Relaxed surfaces of AlCu3Zn2Ni2Pt8 (P4/mmm)

Miller indices refer to the conventional cell with roughly a = 5.5 Å, c = 7.1 Å. A slab's termination, or an adsorbate's site, needn't be the most stable one. Unless it was free, the lattice is the bulk crystal's, which may come from another functional.

A (101) slab (4 Al, 12 Cu, 8 Ni, 32 Pt and 8 Zn atoms), relaxed in RPBE with the first 32 atoms held:
64
Lattice="5.6363 0 0 0 18.3114 0 0 0 20.8888" pbc="T T F"
Zn 2.818 1.109 5.754
Cu 2.818 5.688 5.827
Zn 2.818 10.265 5.754
Cu 2.818 14.844 5.827
Ni 0 1.123 5.91
Pt 1.402 3.437 5.89
Pt 4.235 3.437 5.89
Al 0 5.673 5.926
Pt 1.403 7.985 5.896
Pt 4.233 7.985 5.896
Ni 0 10.278 5.91
Pt 1.402 12.593 5.89
Pt 4.235 12.593 5.89
Al 0 14.829 5.926
Pt 1.403 17.14 5.896
Pt 4.233 17.14 5.896
Pt 1.406 1.664 8.087
Pt 4.23 1.664 8.087
Cu 0 3.951 8.082
Cu 2.818 3.951 8.082
Pt 1.406 6.238 8.077
Pt 4.23 6.238 8.077
Zn 0 8.529 8.082
Ni 2.818 8.529 8.082
Pt 1.406 10.82 8.087
Pt 4.23 10.82 8.087
Cu 0 13.107 8.082
Cu 2.818 13.107 8.082
Pt 1.406 15.393 8.077
Pt 4.23 15.393 8.077
Zn 0 17.685 8.082
Ni 2.818 17.685 8.082
Pt 1.408 0.017 10.31
Pt 4.228 0.017 10.31
Al 0 2.265 10.279
Cu 2.818 2.285 10.255
Pt 1.392 4.572 10.287
Pt 4.244 4.572 10.287
Ni 0 6.848 10.28
Zn 2.818 6.861 10.265
Pt 1.408 9.173 10.31
Pt 4.228 9.173 10.31
Al 0 11.42 10.279
Cu 2.818 11.441 10.255
Pt 1.392 13.727 10.287
Pt 4.244 13.727 10.287
Ni 0 16.004 10.28
Zn 2.818 16.016 10.265
Pt 1.401 2.765 12.424
Pt 4.236 2.765 12.424
Ni 2.818 5.074 12.435
Pt 1.414 7.328 12.442
Pt 4.222 7.328 12.442
Pt 1.401 11.92 12.424
Pt 4.236 11.92 12.424
Ni 2.818 14.23 12.435
Pt 1.414 16.484 12.442
Pt 4.222 16.484 12.442
Cu 2.818 0.507 12.544
Cu 2.818 9.663 12.544
Cu 0 0.466 12.582
Zn 0 5.081 12.616
Cu 0 9.621 12.582
Zn 0 14.237 12.616

A (101) slab (4 Al, 12 Cu, 8 Ni, 32 Pt and 8 Zn atoms), relaxed in RPBE with the first 32 atoms held:
64
Lattice="5.6363 0 0 0 18.3114 0 0 0 20.8888" pbc="T T F"
Cu 0 0.409 5.811
Cu 2.818 0.45 5.847
Zn 0 5.026 5.765
Cu 0 9.565 5.811
Cu 2.818 9.606 5.847
Zn 0 14.181 5.765
Pt 1.398 2.707 5.936
Pt 4.238 2.707 5.936
Ni 2.818 5.015 5.929
Pt 1.413 7.271 5.924
Pt 4.223 7.271 5.924
Pt 1.398 11.863 5.936
Pt 4.238 11.863 5.936
Ni 2.818 14.17 5.929
Pt 1.413 16.427 5.924
Pt 4.223 16.427 5.924
Al 0 2.216 8.086
Cu 2.818 2.216 8.086
Pt 1.406 4.499 8.087
Pt 4.23 4.499 8.087
Ni 0 6.794 8.086
Zn 2.818 6.794 8.086
Pt 1.406 9.089 8.085
Pt 4.23 9.089 8.085
Al 0 11.372 8.086
Cu 2.818 11.372 8.086
Pt 1.406 13.655 8.087
Pt 4.23 13.655 8.087
Ni 0 15.95 8.086
Zn 2.818 15.95 8.086
Pt 1.406 18.244 8.085
Pt 4.23 18.244 8.085
Pt 1.42 1.601 10.293
Pt 4.216 1.601 10.293
Cu 0 3.882 10.28
Cu 2.818 3.9 10.309
Pt 1.408 6.171 10.281
Pt 4.228 6.171 10.281
Zn 0 8.48 10.281
Ni 2.818 8.487 10.301
Pt 1.42 10.756 10.293
Pt 4.216 10.756 10.293
Cu 0 13.038 10.28
Cu 2.818 13.056 10.309
Pt 1.408 15.326 10.281
Pt 4.228 15.326 10.281
Zn 0 17.635 10.281
Ni 2.818 17.643 10.301
Al 0 5.611 12.436
Al 0 14.767 12.436
Ni 0 1.058 12.462
Pt 1.399 3.373 12.487
Pt 4.237 3.373 12.487
Cu 2.818 5.626 12.541
Pt 1.402 7.918 12.468
Pt 4.234 7.918 12.468
Ni 0 10.214 12.462
Pt 1.399 12.528 12.487
Pt 4.237 12.528 12.487
Cu 2.818 14.782 12.541
Pt 1.402 17.074 12.468
Pt 4.234 17.074 12.468
Zn 2.818 1.045 12.633
Zn 2.818 10.201 12.633

A (101) slab with H added as an adsorbate (4 Al, 12 Cu, 1 H, 8 Ni, 32 Pt and 8 Zn atoms, net moment 0.3 μB), relaxed in RPBE with the first 32 atoms held:
65
Lattice="5.6363 0 0 0 18.3114 0 0 0 20.8888" pbc="T T F"
Cu 0 0.409 5.811
Cu 2.818 0.45 5.847
Zn 0 5.026 5.765
Cu 0 9.565 5.811
Cu 2.818 9.606 5.847
Zn 0 14.181 5.765
Pt 1.398 2.707 5.936
Pt 4.238 2.707 5.936
Ni 2.818 5.015 5.929
Pt 1.413 7.271 5.924
Pt 4.223 7.271 5.924
Pt 1.398 11.863 5.936
Pt 4.238 11.863 5.936
Ni 2.818 14.17 5.929
Pt 1.413 16.427 5.924
Pt 4.223 16.427 5.924
Al 0 2.216 8.086
Cu 2.818 2.216 8.086
Pt 1.406 4.499 8.087
Pt 4.23 4.499 8.087
Ni 0 6.794 8.086
Zn 2.818 6.794 8.086
Pt 1.406 9.089 8.085
Pt 4.23 9.089 8.085
Al 0 11.372 8.086
Cu 2.818 11.372 8.086
Pt 1.406 13.655 8.087
Pt 4.23 13.655 8.087
Ni 0 15.95 8.086
Zn 2.818 15.95 8.086
Pt 1.406 18.244 8.085
Pt 4.23 18.244 8.085
Pt 1.42 1.607 10.294
Pt 4.217 1.607 10.294
Cu 0 3.893 10.278
Cu 2.818 3.907 10.307
Pt 1.411 6.187 10.284
Pt 4.226 6.187 10.284
Zn 0 8.483 10.304
Ni 2.818 8.485 10.304
Pt 1.416 10.756 10.299
Pt 4.221 10.756 10.299
Cu 0 13.04 10.273
Cu 2.818 13.055 10.301
Pt 1.409 15.331 10.284
Pt 4.227 15.331 10.284
Zn 0 17.639 10.278
Ni 2.818 17.65 10.298
Al 0 5.636 12.428
Al 0 14.803 12.441
Ni 0 1.084 12.464
Pt 1.398 3.398 12.484
Pt 4.238 3.398 12.484
Cu 2.818 5.647 12.527
Pt 1.416 7.942 12.518
Pt 4.221 7.942 12.518
Ni 0 10.282 12.52
Pt 1.4 12.573 12.477
Pt 4.237 12.573 12.477
Cu 2.818 14.819 12.549
Pt 1.402 17.104 12.465
Pt 4.235 17.104 12.465
Zn 2.818 1.073 12.633
Zn 2.818 10.24 12.631
H 0 8.67 13.419

A (101) slab with H added as an adsorbate (4 Al, 12 Cu, 1 H, 8 Ni, 32 Pt and 8 Zn atoms, net moment 0.1 μB), relaxed in RPBE with the first 32 atoms held:
65
Lattice="5.6363 0 0 0 18.3114 0 0 0 20.8888" pbc="T T F"
Cu 0 0.409 5.811
Cu 2.818 0.45 5.847
Zn 0 5.026 5.765
Cu 0 9.565 5.811
Cu 2.818 9.606 5.847
Zn 0 14.181 5.765
Pt 1.398 2.707 5.936
Pt 4.238 2.707 5.936
Ni 2.818 5.015 5.929
Pt 1.413 7.271 5.924
Pt 4.223 7.271 5.924
Pt 1.398 11.863 5.936
Pt 4.238 11.863 5.936
Ni 2.818 14.17 5.929
Pt 1.413 16.427 5.924
Pt 4.223 16.427 5.924
Al 0 2.216 8.086
Cu 2.818 2.216 8.086
Pt 1.406 4.499 8.087
Pt 4.23 4.499 8.087
Ni 0 6.794 8.086
Zn 2.818 6.794 8.086
Pt 1.406 9.089 8.085
Pt 4.23 9.089 8.085
Al 0 11.372 8.086
Cu 2.818 11.372 8.086
Pt 1.406 13.655 8.087
Pt 4.23 13.655 8.087
Ni 0 15.95 8.086
Zn 2.818 15.95 8.086
Pt 1.406 18.244 8.085
Pt 4.23 18.244 8.085
Pt 1.42 1.606 10.296
Pt 4.217 1.606 10.296
Cu 0 3.888 10.281
Cu 2.818 3.906 10.309
Pt 1.409 6.177 10.281
Pt 4.228 6.177 10.281
Zn 0 8.483 10.278
Ni 2.818 8.495 10.297
Pt 1.418 10.766 10.296
Pt 4.218 10.766 10.296
Cu 0 13.042 10.296
Cu 2.818 13.053 10.323
Pt 1.411 15.331 10.285
Pt 4.226 15.331 10.284
Zn 0 17.641 10.273
Ni 2.818 17.651 10.295
Al 0 5.631 12.436
Ni 0 10.22 12.445
Al 0 14.817 12.442
Ni 0 1.092 12.466
Pt 1.401 3.399 12.49
Pt 4.236 3.399 12.49
Cu 2.818 5.647 12.543
Pt 1.403 7.934 12.465
Pt 4.234 7.934 12.465
Pt 1.402 17.113 12.456
Pt 4.234 17.113 12.456
Zn 2.818 1.078 12.641
Zn 2.818 10.216 12.611
Pt 1.37 12.558 12.553
Pt 4.267 12.558 12.553
Cu 2.818 14.833 12.563
H 2.818 13.039 13.482

A (101) slab with H added as an adsorbate (4 Al, 12 Cu, 1 H, 8 Ni, 32 Pt and 8 Zn atoms, net moment 0.4 μB), relaxed in RPBE with the first 32 atoms held:
65
Lattice="5.6363 0 0 0 18.3114 0 0 0 20.8888" pbc="T T F"
Cu 0 0.409 5.811
Cu 2.818 0.45 5.847
Zn 0 5.026 5.765
Cu 0 9.565 5.811
Cu 2.818 9.606 5.847
Zn 0 14.181 5.765
Pt 1.398 2.707 5.936
Pt 4.238 2.707 5.936
Ni 2.818 5.015 5.929
Pt 1.413 7.271 5.924
Pt 4.223 7.271 5.924
Pt 1.398 11.863 5.936
Pt 4.238 11.863 5.936
Ni 2.818 14.17 5.929
Pt 1.413 16.427 5.924
Pt 4.223 16.427 5.924
Al 0 2.216 8.086
Cu 2.818 2.216 8.086
Pt 1.406 4.499 8.087
Pt 4.23 4.499 8.087
Ni 0 6.794 8.086
Zn 2.818 6.794 8.086
Pt 1.406 9.089 8.085
Pt 4.23 9.089 8.085
Al 0 11.372 8.086
Cu 2.818 11.372 8.086
Pt 1.406 13.655 8.087
Pt 4.23 13.655 8.087
Ni 0 15.95 8.086
Zn 2.818 15.95 8.086
Pt 1.406 18.244 8.085
Pt 4.23 18.244 8.085
Pt 1.419 1.605 10.296
Pt 4.217 1.605 10.296
Cu 0 3.885 10.279
Cu 2.818 3.903 10.309
Pt 1.409 6.174 10.281
Pt 4.228 6.174 10.281
Zn 0 8.484 10.28
Ni 2.818 8.49 10.298
Pt 1.416 10.762 10.296
Pt 4.22 10.762 10.296
Cu 0 13.04 10.288
Cu 2.818 13.058 10.312
Pt 1.408 15.328 10.285
Pt 4.228 15.328 10.285
Zn 0 17.638 10.274
Ni 2.818 17.648 10.294
Al 0 5.631 12.44
Al 0 14.827 12.438
Ni 0 1.097 12.469
Pt 1.4 3.399 12.488
Pt 4.237 3.399 12.488
Cu 2.818 5.645 12.546
Pt 1.401 7.927 12.465
Pt 4.236 7.927 12.465
Ni 0 10.197 12.481
Pt 1.432 12.591 12.524
Pt 4.205 12.591 12.524
Cu 2.818 14.845 12.546
Pt 1.401 17.121 12.46
Pt 4.236 17.121 12.46
Zn 2.818 1.081 12.642
Zn 2.818 10.211 12.618
H 0 11.824 13.318

A (101) slab with OH added as an adsorbate (4 Al, 12 Cu, 1 H, 8 Ni, 1 O, 32 Pt and 8 Zn atoms, net moment 0.1 μB), relaxed in RPBE with the first 32 atoms held:
66
Lattice="5.6363 0 0 0 18.3114 0 0 0 20.8888" pbc="T T F"
Cu 0 0.409 5.811
Cu 2.818 0.45 5.847
Zn 0 5.026 5.765
Cu 0 9.565 5.811
Cu 2.818 9.606 5.847
Zn 0 14.181 5.765
Pt 1.398 2.707 5.936
Pt 4.238 2.707 5.936
Ni 2.818 5.015 5.929
Pt 1.413 7.271 5.924
Pt 4.223 7.271 5.924
Pt 1.398 11.863 5.936
Pt 4.238 11.863 5.936
Ni 2.818 14.17 5.929
Pt 1.413 16.427 5.924
Pt 4.223 16.427 5.924
Al 0 2.216 8.086
Cu 2.818 2.216 8.086
Pt 1.406 4.499 8.087
Pt 4.23 4.499 8.087
Ni 0 6.794 8.086
Zn 2.818 6.794 8.086
Pt 1.406 9.089 8.085
Pt 4.23 9.089 8.085
Al 0 11.372 8.086
Cu 2.818 11.372 8.086
Pt 1.406 13.655 8.087
Pt 4.23 13.655 8.087
Ni 0 15.95 8.086
Zn 2.818 15.95 8.086
Pt 1.406 18.244 8.085
Pt 4.23 18.244 8.085
Pt 1.417 1.609 10.291
Pt 4.215 1.612 10.291
Cu 2.817 3.904 10.303
Cu 5.634 3.887 10.276
Pt 1.408 6.17 10.282
Pt 4.225 6.173 10.281
Ni 2.814 8.486 10.3
Zn 5.635 8.472 10.276
Pt 4.215 10.75 10.283
Pt 1.414 10.755 10.277
Cu 2.813 13.06 10.294
Cu 5.628 13.05 10.281
Pt 1.417 15.322 10.315
Ni 2.813 17.647 10.26
Zn 5.634 17.629 10.25
Pt 4.244 15.308 10.36
Al 5.631 5.642 12.445
Pt 4.194 12.399 12.441
Pt 1.381 17.162 12.436
Pt 4.186 17.25 12.395
Ni 0.006 1.137 12.464
Pt 1.396 3.428 12.485
Pt 4.235 3.419 12.484
Pt 1.397 7.918 12.47
Pt 4.233 7.927 12.469
Ni 0.013 10.19 12.458
Pt 1.377 12.517 12.452
Cu 2.819 5.655 12.551
Al 0.05 14.837 12.558
Cu 2.774 14.816 12.587
Zn 2.787 1.144 12.671
Zn 2.783 10.174 12.659
O 4.681 14.669 14.06
H 4.924 14.06 14.776

A (101) slab with OH added as an adsorbate (4 Al, 12 Cu, 1 H, 8 Ni, 1 O, 32 Pt and 8 Zn atoms, net moment 0.1 μB), relaxed in RPBE with the first 32 atoms held:
66
Lattice="5.6363 0 0 0 18.3114 0 0 0 20.8888" pbc="T T F"
Cu 0 0.409 5.811
Cu 2.818 0.45 5.847
Zn 0 5.026 5.765
Cu 0 9.565 5.811
Cu 2.818 9.606 5.847
Zn 0 14.181 5.765
Pt 1.398 2.707 5.936
Pt 4.238 2.707 5.936
Ni 2.818 5.015 5.929
Pt 1.413 7.271 5.924
Pt 4.223 7.271 5.924
Pt 1.398 11.863 5.936
Pt 4.238 11.863 5.936
Ni 2.818 14.17 5.929
Pt 1.413 16.427 5.924
Pt 4.223 16.427 5.924
Al 0 2.216 8.086
Cu 2.818 2.216 8.086
Pt 1.406 4.499 8.087
Pt 4.23 4.499 8.087
Ni 0 6.794 8.086
Zn 2.818 6.794 8.086
Pt 1.406 9.089 8.085
Pt 4.23 9.089 8.085
Al 0 11.372 8.086
Cu 2.818 11.372 8.086
Pt 1.406 13.655 8.087
Pt 4.23 13.655 8.087
Ni 0 15.95 8.086
Zn 2.818 15.95 8.086
Pt 1.406 18.244 8.085
Pt 4.23 18.244 8.085
Pt 1.419 1.612 10.291
Pt 4.217 1.612 10.291
Cu 0 3.89 10.277
Cu 2.818 3.907 10.304
Pt 1.409 6.175 10.282
Pt 4.228 6.175 10.282
Zn 0 8.477 10.277
Ni 2.818 8.49 10.3
Pt 1.419 10.755 10.278
Pt 4.218 10.755 10.278
Cu 0 13.049 10.281
Cu 2.818 13.063 10.288
Pt 1.391 15.314 10.33
Pt 4.245 15.314 10.33
Zn 0 17.633 10.251
Ni 2.818 17.642 10.26
Al 0 5.648 12.444
Pt 1.413 12.5 12.443
Pt 4.223 12.5 12.443
Pt 1.419 17.19 12.41
Pt 4.217 17.19 12.41
Ni 0 1.127 12.46
Pt 1.399 3.422 12.485
Pt 4.237 3.422 12.485
Cu 2.818 5.662 12.549
Pt 1.4 7.938 12.467
Pt 4.236 7.938 12.467
Ni 0 10.224 12.457
Cu 2.818 14.813 12.515
Zn 2.818 1.134 12.666
Zn 2.818 10.198 12.654
Al 0 14.821 12.679
O 0 14.781 14.443
H 0 15.596 14.969
